Relaxed structures from a DFT study of a free-standing (100) film of 6 cation layers cut from rutile (P42/mnm) SnO2; 2×1 cell, with 1 × (O replaced by 2 Cl) on each face per 30 Å² cell

They can include metastable forms, forms that only their symmetry keeps from distorting, and reference structures, such as a clean host or a free molecule. Many lattices were held, and may come from another functional. Learned potentials proposed many of the starting structures, and made any amorphous part.

A film (4 Cl, 22 O and 12 Sn atoms), relaxed in r2SCAN+rVV10:
38
Lattice="6.4011 0 0 0 4.7479 0 0 0 30" pbc="T T F"
Cl 3.448 1.401 6.981
Cl 1.413 3.602 7.617
O 4.877 3.769 8.287
Sn 3.278 0.028 8.894
Sn 6.329 4.714 9.177
O 1.59 0.963 9.801
O 4.791 1.048 9.957
O 3.147 3.367 10.499
O 0.033 3.352 10.636
Sn 1.614 2.354 11.429
Sn 4.773 2.424 11.426
O 3.197 1.426 12.32
O 6.397 1.408 12.3
O 1.608 3.79 12.928
O 4.787 3.809 12.918
Sn 0 0.003 13.801
Sn 3.194 0.009 13.82
O 1.593 0.958 14.704
O 4.802 0.956 14.706
O 3.202 3.332 15.297
O 6.394 3.33 15.295
Sn 1.601 2.383 16.18
Sn 4.794 2.377 16.2
O 0.008 1.435 17.083
O 3.187 1.417 17.072
O 1.598 3.8 17.681
O 4.798 3.782 17.7
Sn 0.022 0.05 18.575
Sn 3.181 4.728 18.572
O 4.761 0.978 19.364
O 1.648 0.993 19.501
O 0.003 3.422 20.043
O 3.205 3.338 20.2
Sn 4.867 2.34 20.824
Sn 1.517 2.402 21.106
O 6.319 1.395 21.713
Cl 3.382 1.229 22.384
Cl 1.345 3.777 23.019
